Relaxed structures from a DFT study of P at the Σ9 (221)[1-10] symmetric tilt grain boundary in fcc Rh

They can include metastable forms and reference structures, such as a clean host or a free molecule. Learned potentials proposed many of the starting structures, and made any amorphous part.

A periodic cell (PRh152), relaxed in r2SCAN with the first 24 atoms held:
153
Lattice="5.3749 8.0623 0 -5.3749 8.0623 0 0 0 24.6096" pbc="T T T"
Rh 0.672 2.05 0.546
Rh -2.016 10.112 0.546
Rh 0.672 10.112 0.546
Rh 3.359 10.112 0.546
Rh -0.672 4.211 1.101
Rh 2.016 4.21 1.101
Rh -0.672 12.273 1.101
Rh 2.016 12.273 1.101
Rh -2.016 6.545 1.684
Rh 0.672 6.545 1.684
Rh 3.359 6.545 1.684
Rh 0.672 14.607 1.684
Rh -0.672 2.514 22.925
Rh -3.359 10.576 22.925
Rh -0.672 10.576 22.925
Rh 2.016 10.576 22.925
Rh -4.703 8.241 23.508
Rh -2.016 8.241 23.508
Rh 0.672 8.241 23.508
Rh 3.359 8.241 23.508
Rh -3.359 6.081 24.064
Rh -0.672 6.081 24.064
Rh 2.016 6.081 24.064
Rh -0.672 14.143 24.064
Rh -3.359 8.723 2.344
Rh 4.702 8.723 2.344
Rh -0.672 8.729 2.351
Rh 2.014 8.728 2.352
Rh 0.671 2.911 3.007
Rh -2.017 10.976 3.002
Rh 0.672 10.978 3.003
Rh 3.359 10.977 3.002
Rh -3.36 5.159 3.601
Rh -0.672 5.156 3.598
Rh 2.016 5.156 3.598
Rh -0.672 13.222 3.6
Rh -4.704 7.383 4.226
Rh -2.019 7.383 4.224
Rh 0.671 7.381 4.226
Rh 3.36 7.383 4.225
Rh -0.673 1.551 4.875
Rh -3.361 9.614 4.875
Rh -0.671 9.622 4.883
Rh 2.014 9.621 4.883
Rh -2.019 3.81 5.5
Rh 0.672 3.802 5.507
Rh -2.011 11.872 5.499
Rh 0.672 11.883 5.5
Rh -3.358 6.041 6.132
Rh -0.665 6.031 6.109
Rh 2.009 6.033 6.112
Rh -0.673 14.103 6.131
Rh -2.018 8.272 6.747
Rh 0.67 8.262 6.747
Rh 3.36 8.269 6.748
Rh -4.704 8.25 6.76
Rh -0.679 2.428 7.361
Rh -3.352 10.491 7.361
Rh -0.669 10.506 7.382
Rh 2.014 10.505 7.383
Rh -2.02 4.693 8.014
Rh 0.671 4.67 8.04
Rh -2.012 12.755 8.014
Rh 0.672 12.773 8.024
Rh -0.74 6.885 8.624
Rh 2.08 6.885 8.63
Rh -3.362 6.921 8.688
Rh -0.67 14.982 8.689
Rh 0.672 1.077 9.27
Rh -2.004 9.133 9.315
Rh 3.349 9.135 9.314
Rh 0.671 9.222 9.296
Rh -0.731 3.287 9.807
Rh 2.076 3.286 9.806
Rh -0.662 11.443 9.903
Rh 2.006 11.444 9.904
P 0.664 7.081 10.347
Rh -2.003 5.542 10.636
Rh 3.349 5.54 10.638
Rh 0.673 13.627 10.627
Rh 0.673 4.992 10.958
Rh -3.376 7.912 11.214
Rh 4.72 7.913 11.213
Rh 2.145 8.068 11.64
Rh 0.671 2.037 11.739
Rh -0.805 8.071 11.652
Rh 3.418 10.23 11.749
Rh -2.076 10.234 11.751
Rh 0.671 10.229 11.776
Rh -3.363 6.036 12.873
Rh -0.685 5.979 12.928
Rh 2.027 5.982 12.929
Rh -0.669 14.099 12.873
Rh 0.672 3.841 13.489
Rh -2.029 3.879 13.483
Rh -2.002 11.944 13.483
Rh 0.672 11.967 13.48
Rh -0.666 1.529 13.994
Rh -3.371 9.591 13.994
Rh -0.679 9.595 13.989
Rh 2.017 9.591 13.987
Rh -4.703 7.414 14.695
Rh -2.023 7.419 14.699
Rh 0.671 7.407 14.703
Rh 3.366 7.418 14.7
Rh -3.362 5.173 15.36
Rh -0.673 5.153 15.373
Rh 2.017 5.153 15.373
Rh -0.668 13.236 15.36
Rh -2.014 10.962 15.947
Rh 0.672 10.969 15.945
Rh 3.356 10.961 15.947
Rh 0.671 2.891 15.956
Rh -3.358 8.746 16.578
Rh -0.67 8.747 16.573
Rh 2.014 8.746 16.573
Rh 4.703 8.746 16.578
Rh -2.013 6.511 17.238
Rh 0.672 6.506 17.24
Rh 3.358 6.51 17.238
Rh 0.672 14.576 17.241
Rh -0.672 4.238 17.85
Rh -0.674 12.308 17.846
Rh 2.015 12.307 17.845
Rh 2.012 4.239 17.85
Rh 0.672 2.02 18.485
Rh -2.016 10.086 18.477
Rh 0.672 10.088 18.475
Rh 3.359 10.086 18.478
Rh -3.358 7.868 19.112
Rh -0.671 7.87 19.111
Rh 2.016 7.87 19.11
Rh 4.703 7.867 19.113
Rh -2.017 5.603 19.721
Rh 0.67 5.602 19.723
Rh 3.358 5.603 19.721
Rh 0.671 13.666 19.722
Rh -0.674 3.362 20.384
Rh 2.015 3.362 20.384
Rh -0.674 11.426 20.379
Rh 2.014 11.427 20.379
Rh 0.671 1.138 21.013
Rh -2.015 9.201 21.011
Rh 0.671 9.202 21.009
Rh 3.358 9.201 21.011
Rh -3.36 6.953 21.605
Rh -0.673 6.953 21.604
Rh 2.015 6.953 21.604
Rh -0.673 15.015 21.605
Rh -2.017 4.702 22.256
Rh 0.671 4.701 22.256
Rh -2.016 12.764 22.256
Rh 0.67 12.764 22.255

A periodic cell (PRh151), relaxed in r2SCAN with the first 24 atoms held:
152
Lattice="5.3749 8.0623 0 -5.3749 8.0623 0 0 0 24.6096" pbc="T T T"
Rh 0.672 2.05 0.546
Rh -2.016 10.112 0.546
Rh 0.672 10.112 0.546
Rh 3.359 10.112 0.546
Rh -0.672 4.211 1.101
Rh 2.016 4.21 1.101
Rh -0.672 12.273 1.101
Rh 2.016 12.273 1.101
Rh -2.016 6.545 1.684
Rh 0.672 6.545 1.684
Rh 3.359 6.545 1.684
Rh 0.672 14.607 1.684
Rh -0.672 2.514 22.925
Rh -3.359 10.576 22.925
Rh -0.672 10.576 22.925
Rh 2.016 10.576 22.925
Rh -4.703 8.241 23.508
Rh -2.016 8.241 23.508
Rh 0.672 8.241 23.508
Rh 3.359 8.241 23.508
Rh -3.359 6.081 24.064
Rh -0.672 6.081 24.064
Rh 2.016 6.081 24.064
Rh -0.672 14.143 24.064
Rh -3.361 8.732 2.366
Rh -0.672 8.733 2.365
Rh 2.014 8.732 2.367
Rh 4.703 8.731 2.367
Rh 0.671 2.92 3.014
Rh -2.016 10.984 3.017
Rh 0.672 10.983 3.013
Rh 3.359 10.983 3.014
Rh -3.361 5.168 3.615
Rh -0.67 5.166 3.614
Rh 2.017 5.17 3.61
Rh -0.674 13.233 3.61
Rh -2.016 7.39 4.232
Rh 0.668 7.396 4.249
Rh 3.358 7.394 4.248
Rh -4.702 7.396 4.25
Rh -0.67 1.573 4.909
Rh -3.357 9.637 4.906
Rh -0.673 9.637 4.905
Rh 2.013 9.636 4.908
Rh -2.015 3.835 5.524
Rh 0.668 3.837 5.513
Rh -2.014 11.895 5.522
Rh 0.679 11.902 5.512
Rh -3.355 6.06 6.156
Rh -0.676 6.057 6.153
Rh 2.011 6.053 6.156
Rh -0.668 14.115 6.157
Rh -4.712 8.276 6.79
Rh -2.017 8.286 6.806
Rh 0.679 8.275 6.788
Rh 3.359 8.275 6.794
Rh -0.67 2.472 7.404
Rh -3.352 10.533 7.435
Rh -0.677 10.536 7.429
Rh 2.016 10.535 7.404
Rh -2.016 4.719 8.062
Rh 0.669 4.709 8.051
Rh -2.017 12.79 8.062
Rh 0.675 12.773 8.051
Rh 2.009 6.936 8.706
Rh -3.347 6.96 8.718
Rh -0.682 6.954 8.713
Rh -0.666 14.997 8.707
P -1.985 9.136 9.064
Rh 0.706 1.119 9.305
Rh 0.635 9.182 9.304
Rh 3.36 9.18 9.299
Rh -0.671 3.374 9.931
Rh 2.013 3.382 9.941
Rh -0.671 11.444 9.938
Rh 2.013 11.437 9.931
Rh -2.016 5.548 10.637
Rh 0.674 5.554 10.625
Rh 3.359 5.562 10.628
Rh 0.669 13.618 10.625
Rh -3.352 7.878 11.212
Rh -0.682 7.878 11.212
Rh 2.014 7.895 11.214
Rh 4.701 7.894 11.215
Rh -2.018 10.02 11.652
Rh 0.673 1.989 11.754
Rh 0.666 10.053 11.754
Rh 3.357 10.055 11.753
Rh -3.37 6.008 12.856
Rh -0.668 6.007 12.855
Rh 2.018 6.005 12.851
Rh -0.679 14.068 12.851
Rh 0.674 3.847 13.408
Rh -2.017 3.861 13.397
Rh -2.017 11.879 13.378
Rh 0.666 11.909 13.408
Rh -0.674 1.509 13.977
Rh -3.352 9.566 13.963
Rh -0.688 9.565 13.962
Rh 2.009 9.571 13.976
Rh -4.709 7.388 14.669
Rh -2.017 7.385 14.666
Rh 0.674 7.388 14.668
Rh 3.358 7.389 14.667
Rh -3.363 5.136 15.317
Rh -0.67 5.137 15.317
Rh 2.02 5.133 15.311
Rh -0.678 13.195 15.312
Rh 0.671 2.888 15.909
Rh -2.017 10.946 15.897
Rh 0.669 10.95 15.909
Rh 3.358 10.952 15.908
Rh -3.361 8.729 16.543
Rh -0.671 8.729 16.543
Rh 2.015 8.73 16.545
Rh 4.703 8.73 16.546
Rh -2.016 6.49 17.205
Rh 0.672 6.489 17.205
Rh 3.358 6.488 17.205
Rh 0.67 14.551 17.205
Rh -0.674 4.228 17.819
Rh 2.014 4.227 17.817
Rh -0.676 12.289 17.818
Rh 2.012 12.29 17.82
Rh 0.671 2.012 18.453
Rh -2.017 10.073 18.451
Rh 0.67 10.074 18.454
Rh 3.358 10.074 18.453
Rh -3.36 7.855 19.086
Rh -0.672 7.855 19.085
Rh 2.016 7.856 19.088
Rh 4.703 7.856 19.088
Rh -2.018 5.594 19.701
Rh 0.671 5.594 19.701
Rh 3.357 5.594 19.701
Rh 0.669 13.657 19.701
Rh -0.674 3.356 20.363
Rh 2.014 3.356 20.362
Rh -0.675 11.418 20.362
Rh 2.013 11.419 20.363
Rh 0.671 1.132 20.996
Rh -2.017 9.194 20.995
Rh 0.671 9.194 20.997
Rh 3.358 9.195 20.997
Rh -3.361 6.948 21.593
Rh -0.673 6.948 21.593
Rh 2.015 6.947 21.594
Rh -0.673 15.01 21.595
Rh -2.017 4.699 22.243
Rh 0.67 4.698 22.243
Rh -2.017 12.761 22.243
Rh 0.67 12.76 22.243

A slab (PRh152, net moment 5.9 μB), relaxed in r2SCAN with the first 24 atoms held:
153
Lattice="5.3749 8.0623 0 -5.3749 8.0623 0 0 0 36.47" pbc="T T F"
Rh -0.674 2.498 16.539
Rh -3.361 10.56 16.539
Rh -0.673 10.56 16.539
Rh 2.014 10.56 16.539
Rh -4.705 8.234 17.149
Rh -2.017 8.234 17.149
Rh 0.67 8.234 17.149
Rh 3.358 8.234 17.149
Rh -3.361 6.07 17.683
Rh -0.674 6.07 17.683
Rh 2.014 6.069 17.683
Rh -0.673 14.132 17.683
Rh 0.67 2.067 18.78
Rh -2.017 10.13 18.78
Rh 0.67 10.13 18.78
Rh 3.358 10.13 18.78
Rh -0.674 4.225 19.342
Rh 2.014 4.225 19.342
Rh -0.673 12.287 19.342
Rh 2.014 12.287 19.342
Rh -2.017 6.571 19.915
Rh 0.67 6.571 19.915
Rh 3.358 6.571 19.915
Rh 0.67 14.633 19.915
Rh -3.365 5.971 6.5
Rh -0.677 5.972 6.5
Rh 2.01 5.972 6.5
Rh -0.677 14.034 6.5
Rh -2.021 3.791 7.075
Rh 0.667 3.791 7.075
Rh -2.021 11.853 7.075
Rh 0.667 11.853 7.076
Rh -0.677 1.585 7.682
Rh -3.364 9.647 7.682
Rh -0.677 9.647 7.682
Rh 2.011 9.647 7.682
Rh -4.706 7.412 8.237
Rh -2.019 7.412 8.237
Rh 0.669 7.412 8.236
Rh 3.356 7.412 8.237
Rh -3.36 5.15 8.933
Rh -0.673 5.15 8.933
Rh 2.015 5.15 8.933
Rh -0.673 13.213 8.933
Rh 0.671 2.882 9.569
Rh -2.016 10.944 9.569
Rh 0.671 10.944 9.569
Rh 3.359 10.944 9.569
Rh -3.36 8.7 10.166
Rh -0.673 8.7 10.166
Rh 2.015 8.7 10.166
Rh 4.702 8.7 10.166
Rh -2.017 6.474 10.822
Rh 0.67 6.474 10.822
Rh 3.358 6.474 10.822
Rh 0.67 14.537 10.822
Rh -0.675 4.232 11.431
Rh 2.013 4.232 11.431
Rh -0.675 12.294 11.431
Rh 2.013 12.294 11.431
Rh 0.669 2.007 12.081
Rh -2.018 10.07 12.081
Rh 0.669 10.07 12.081
Rh 3.357 10.07 12.081
Rh -3.361 7.854 12.703
Rh -0.673 7.854 12.703
Rh 2.014 7.854 12.703
Rh 4.701 7.854 12.703
Rh -2.018 5.596 13.331
Rh 0.67 5.596 13.331
Rh 3.357 5.596 13.331
Rh 0.67 13.658 13.331
Rh -0.675 3.348 13.989
Rh 2.012 3.348 13.988
Rh -0.675 11.41 13.989
Rh 2.012 11.41 13.989
Rh 0.669 1.123 14.62
Rh -2.018 9.185 14.62
Rh 0.669 9.185 14.62
Rh 3.357 9.185 14.62
Rh -3.362 6.949 15.224
Rh -0.675 6.948 15.224
Rh 2.012 6.948 15.224
Rh -0.675 15.011 15.224
Rh -2.019 4.691 15.861
Rh 0.669 4.691 15.861
Rh -2.019 12.753 15.861
Rh 0.669 12.753 15.861
Rh -3.362 8.754 20.603
Rh -0.672 8.754 20.605
Rh 2.013 8.754 20.61
Rh 4.697 8.753 20.605
Rh 0.668 2.943 21.255
Rh -2.018 11.004 21.256
Rh 0.669 11.006 21.252
Rh 3.356 11.006 21.253
Rh -3.362 5.189 21.846
Rh -0.674 5.189 21.847
Rh 2.013 5.189 21.849
Rh -0.675 13.251 21.847
Rh -4.709 7.411 22.474
Rh -2.017 7.411 22.475
Rh 0.67 7.409 22.484
Rh 3.355 7.408 22.483
Rh -0.681 1.589 23.145
Rh -3.361 9.638 23.123
Rh -0.666 9.652 23.144
Rh 2.014 9.655 23.145
Rh -2.019 3.858 23.765
Rh 0.668 3.852 23.761
Rh -2.014 11.915 23.761
Rh 0.672 11.921 23.765
Rh -3.362 6.077 24.385
Rh -0.675 6.073 24.391
Rh 2.013 6.069 24.395
Rh -0.673 14.136 24.391
Rh -4.707 8.293 25.031
Rh -2.017 8.294 25.029
Rh 0.672 8.289 25.051
Rh 3.353 8.287 25.05
Rh -0.677 2.475 25.649
Rh -3.361 10.517 25.595
Rh -0.669 10.537 25.651
Rh 2.014 10.538 25.65
Rh -2.019 4.718 26.299
Rh 0.664 4.705 26.292
Rh -2.011 12.767 26.292
Rh 0.673 12.781 26.3
Rh -0.665 6.942 26.917
Rh 2.015 6.921 26.936
Rh -3.359 6.961 26.915
Rh -0.681 15.004 26.918
Rh 0.663 1.149 27.538
Rh -2.007 9.211 27.536
Rh 0.675 9.201 27.543
Rh 3.355 9.201 27.541
Rh 2.013 3.379 28.101
Rh -0.72 3.416 28.205
Rh -0.629 11.48 28.207
Rh 2.014 11.489 28.231
Rh -2.021 5.667 28.797
Rh 0.672 13.73 28.798
Rh 0.67 5.605 28.925
Rh 3.355 5.606 28.929
Rh -3.363 7.91 29.407
Rh -0.672 7.855 29.402
Rh 2.011 7.879 29.422
Rh 4.695 7.856 29.401
Rh 0.665 2.083 30.006
Rh 0.664 10.049 29.968
Rh 3.359 10.047 29.967
Rh -2.015 10.143 30.004
P 2.015 4.09 30.241

A slab (PRh152, net moment 5.6 μB), relaxed in r2SCAN with the first 24 atoms held:
153
Lattice="5.3749 8.0623 0 -5.3749 8.0623 0 0 0 36.47" pbc="T T F"
Rh -0.674 2.498 16.539
Rh -3.361 10.56 16.539
Rh -0.673 10.56 16.539
Rh 2.014 10.56 16.539
Rh -4.705 8.234 17.149
Rh -2.017 8.234 17.149
Rh 0.67 8.234 17.149
Rh 3.358 8.234 17.149
Rh -3.361 6.07 17.683
Rh -0.674 6.07 17.683
Rh 2.014 6.069 17.683
Rh -0.673 14.132 17.683
Rh 0.67 2.067 18.78
Rh -2.017 10.13 18.78
Rh 0.67 10.13 18.78
Rh 3.358 10.13 18.78
Rh -0.674 4.225 19.342
Rh 2.014 4.225 19.342
Rh -0.673 12.287 19.342
Rh 2.014 12.287 19.342
Rh -2.017 6.571 19.915
Rh 0.67 6.571 19.915
Rh 3.358 6.571 19.915
Rh 0.67 14.633 19.915
Rh -3.364 5.808 6.323
P -3.361 7.97 6.387
Rh -0.637 5.948 6.459
Rh 2.011 5.98 6.501
Rh -0.717 14.009 6.457
Rh -1.995 3.772 7.082
Rh 0.645 3.813 7.073
Rh 0.641 11.834 7.084
Rh -2 11.876 7.074
Rh -3.364 9.754 7.624
Rh -0.7 1.591 7.682
Rh 2.011 9.644 7.685
Rh -0.653 9.654 7.681
Rh -4.735 7.397 8.214
Rh -1.989 7.397 8.214
Rh 0.67 7.406 8.228
Rh 3.355 7.407 8.229
Rh -3.361 5.128 8.925
Rh 2.014 5.147 8.942
Rh -0.679 5.158 8.929
Rh -0.667 13.22 8.929
Rh 0.665 2.884 9.579
Rh -2.011 10.946 9.578
Rh 0.667 10.94 9.57
Rh 3.363 10.94 9.569
Rh -3.361 8.71 10.182
Rh -0.682 8.695 10.159
Rh 2.014 8.694 10.165
Rh 4.71 8.695 10.158
Rh -2.031 6.47 10.817
Rh 0.665 6.473 10.822
Rh 3.362 6.474 10.822
Rh 0.683 14.533 10.817
Rh -0.683 4.24 11.44
Rh 2.013 4.233 11.431
Rh -0.667 12.301 11.439
Rh 2.013 12.287 11.43
Rh 0.667 2.007 12.081
Rh -2.017 10.069 12.081
Rh 0.668 10.063 12.078
Rh 3.357 10.063 12.079
Rh -3.361 7.85 12.706
Rh -0.674 7.852 12.704
Rh 2.014 7.851 12.703
Rh 4.701 7.852 12.704
Rh -2.017 5.594 13.334
Rh 0.67 5.594 13.331
Rh 3.357 5.594 13.331
Rh 0.668 13.656 13.333
Rh -0.675 3.346 13.988
Rh 2.012 3.346 13.988
Rh -0.676 11.408 13.988
Rh 2.012 11.409 13.984
Rh 0.669 1.122 14.621
Rh -2.019 9.184 14.621
Rh 0.668 9.183 14.621
Rh 3.357 9.184 14.62
Rh -3.362 6.947 15.219
Rh -0.675 6.948 15.225
Rh 2.013 6.948 15.224
Rh -0.675 15.011 15.225
Rh -2.018 4.691 15.859
Rh 0.669 4.69 15.861
Rh -2.019 12.752 15.861
Rh 0.669 12.754 15.859
Rh -3.362 8.754 20.608
Rh -0.675 8.754 20.608
Rh 2.012 8.754 20.608
Rh 4.7 8.754 20.608
Rh 0.668 2.944 21.251
Rh -2.019 11.007 21.251
Rh 0.669 11.006 21.251
Rh 3.356 11.007 21.251
Rh -3.362 5.189 21.848
Rh -0.675 5.188 21.848
Rh 2.013 5.188 21.848
Rh -0.675 13.251 21.848
Rh -4.706 7.411 22.48
Rh -2.019 7.411 22.479
Rh 0.669 7.411 22.479
Rh 3.356 7.41 22.479
Rh -0.674 1.593 23.141
Rh -3.361 9.655 23.141
Rh -0.674 9.655 23.141
Rh 2.014 9.655 23.141
Rh -2.017 3.855 23.765
Rh 0.67 3.855 23.765
Rh -2.017 11.917 23.765
Rh 0.67 11.917 23.765
Rh -3.362 6.07 24.387
Rh -0.674 6.07 24.387
Rh 2.013 6.07 24.387
Rh -0.674 14.132 24.387
Rh -4.706 8.293 25.04
Rh -2.019 8.293 25.04
Rh 0.669 8.293 25.04
Rh 3.356 8.293 25.04
Rh -0.673 2.474 25.647
Rh -3.361 10.537 25.647
Rh -0.673 10.537 25.647
Rh 2.014 10.537 25.647
Rh -2.016 4.7 26.303
Rh 0.671 4.7 26.303
Rh -2.016 12.762 26.303
Rh 0.671 12.762 26.303
Rh -3.36 6.943 26.902
Rh -0.672 6.943 26.902
Rh 2.015 6.943 26.902
Rh -0.672 15.006 26.902
Rh 0.671 1.15 27.536
Rh -2.017 9.212 27.536
Rh 0.671 9.212 27.536
Rh 3.358 9.212 27.536
Rh -0.675 3.412 28.232
Rh 2.013 3.412 28.232
Rh -0.675 11.474 28.232
Rh 2.013 11.474 28.232
Rh -2.02 5.647 28.788
Rh 0.667 5.647 28.788
Rh 3.354 5.647 28.788
Rh 0.667 13.709 28.788
Rh -3.364 7.853 29.394
Rh -0.677 7.853 29.394
Rh 2.01 7.853 29.394
Rh 4.698 7.853 29.394
Rh 0.667 1.972 29.968
Rh -2.021 10.034 29.968
Rh 0.667 10.034 29.968
Rh 3.354 10.034 29.968

A slab (PRh151, net moment 6.5 μB), relaxed in r2SCAN with the first 24 atoms held:
152
Lattice="5.3749 8.0623 0 -5.3749 8.0623 0 0 0 36.47" pbc="T T F"
Rh -0.674 2.498 16.539
Rh -3.361 10.56 16.539
Rh -0.673 10.56 16.539
Rh 2.014 10.56 16.539
Rh -4.705 8.234 17.149
Rh -2.017 8.234 17.149
Rh 0.67 8.234 17.149
Rh 3.358 8.234 17.149
Rh -3.361 6.07 17.683
Rh -0.674 6.07 17.683
Rh 2.014 6.069 17.683
Rh -0.673 14.132 17.683
Rh 0.67 2.067 18.78
Rh -2.017 10.13 18.78
Rh 0.67 10.13 18.78
Rh 3.358 10.13 18.78
Rh -0.674 4.225 19.342
Rh 2.014 4.225 19.342
Rh -0.673 12.287 19.342
Rh 2.014 12.287 19.342
Rh -2.017 6.571 19.915
Rh 0.67 6.571 19.915
Rh 3.358 6.571 19.915
Rh 0.67 14.633 19.915
Rh -3.365 5.971 6.5
Rh -0.677 5.971 6.5
Rh 2.01 5.971 6.5
Rh -0.677 14.033 6.5
Rh -2.021 3.79 7.076
Rh 0.666 3.79 7.076
Rh -2.021 11.853 7.076
Rh 0.666 11.852 7.076
Rh -0.677 1.584 7.682
Rh -3.365 9.647 7.682
Rh -0.677 9.647 7.682
Rh 2.01 9.647 7.682
Rh -4.706 7.411 8.237
Rh -2.019 7.411 8.237
Rh 0.669 7.411 8.237
Rh 3.356 7.411 8.237
Rh -3.36 5.15 8.934
Rh -0.673 5.15 8.934
Rh 2.014 5.15 8.934
Rh -0.673 13.212 8.934
Rh 0.671 2.882 9.569
Rh -2.016 10.944 9.569
Rh 0.671 10.944 9.569
Rh 3.359 10.944 9.569
Rh -3.36 8.699 10.166
Rh -0.673 8.699 10.166
Rh 2.014 8.699 10.166
Rh 4.702 8.699 10.166
Rh -2.017 6.474 10.823
Rh 0.67 6.474 10.822
Rh 3.357 6.474 10.822
Rh 0.67 14.536 10.822
Rh -0.675 4.231 11.431
Rh 2.012 4.231 11.431
Rh -0.675 12.294 11.431
Rh 2.012 12.294 11.431
Rh 0.669 2.007 12.081
Rh -2.018 10.069 12.081
Rh 0.669 10.069 12.081
Rh 3.357 10.069 12.081
Rh -3.361 7.854 12.704
Rh -0.674 7.854 12.704
Rh 2.014 7.854 12.704
Rh 4.701 7.854 12.704
Rh -2.018 5.595 13.331
Rh 0.67 5.595 13.331
Rh 3.357 5.595 13.331
Rh 0.67 13.658 13.331
Rh -0.675 3.347 13.989
Rh 2.012 3.348 13.989
Rh -0.675 11.41 13.989
Rh 2.012 11.41 13.989
Rh 0.669 1.122 14.62
Rh -2.019 9.185 14.62
Rh 0.669 9.184 14.62
Rh 3.356 9.184 14.62
Rh -3.362 6.948 15.224
Rh -0.675 6.948 15.224
Rh 2.012 6.948 15.224
Rh -0.675 15.011 15.224
Rh -2.019 4.691 15.861
Rh 0.669 4.69 15.861
Rh -2.019 12.753 15.862
Rh 0.668 12.753 15.861
Rh -3.364 8.755 20.608
Rh -0.673 8.754 20.607
Rh 2.012 8.753 20.607
Rh 4.7 8.753 20.608
Rh 0.669 2.943 21.25
Rh -2.019 11.006 21.252
Rh 0.669 11.005 21.251
Rh 3.356 11.004 21.251
Rh -3.362 5.186 21.844
Rh -0.674 5.186 21.845
Rh 2.015 5.187 21.85
Rh -0.676 13.249 21.85
Rh -4.707 7.408 22.48
Rh -2.019 7.401 22.473
Rh 0.67 7.409 22.479
Rh 3.357 7.411 22.479
Rh -0.674 1.593 23.142
Rh -3.362 9.655 23.137
Rh -0.673 9.655 23.137
Rh 2.013 9.655 23.142
Rh -2.017 3.854 23.765
Rh 0.673 3.852 23.764
Rh -2.017 11.915 23.771
Rh 0.667 11.914 23.764
Rh -3.367 6.061 24.393
Rh -0.669 6.061 24.391
Rh 2.015 6.071 24.387
Rh -0.677 14.133 24.388
Rh -4.705 8.294 25.041
Rh -2.017 8.271 24.985
Rh 0.668 8.293 25.041
Rh 3.356 8.294 25.04
Rh -0.674 2.48 25.649
Rh -3.361 10.534 25.641
Rh -0.673 10.533 25.642
Rh 2.014 10.544 25.649
Rh -2.016 4.705 26.319
Rh 0.668 4.704 26.299
Rh -2.017 12.76 26.311
Rh 0.674 12.767 26.299
Rh 2.011 6.943 26.902
Rh -3.359 6.953 26.904
Rh -0.674 6.951 26.902
Rh -0.669 15.006 26.902
Rh 0.662 1.159 27.538
Rh -2.017 9.209 27.498
Rh 0.68 9.221 27.538
Rh 3.358 9.216 27.537
Rh -0.664 3.414 28.239
Rh 2.003 11.477 28.24
Rh 2.028 3.413 28.266
Rh -0.691 11.478 28.264
Rh 0.678 5.642 28.793
Rh -2.021 5.664 28.794
Rh 3.355 5.675 28.787
Rh 0.657 13.706 28.794
Rh -3.36 7.872 29.403
Rh -0.676 7.866 29.401
Rh 1.998 7.866 29.4
Rh 4.711 7.865 29.398
P -2.011 9.927 29.693
Rh 0.686 1.984 29.998
Rh 0.646 10.046 29.997
Rh 3.355 10.04 29.969
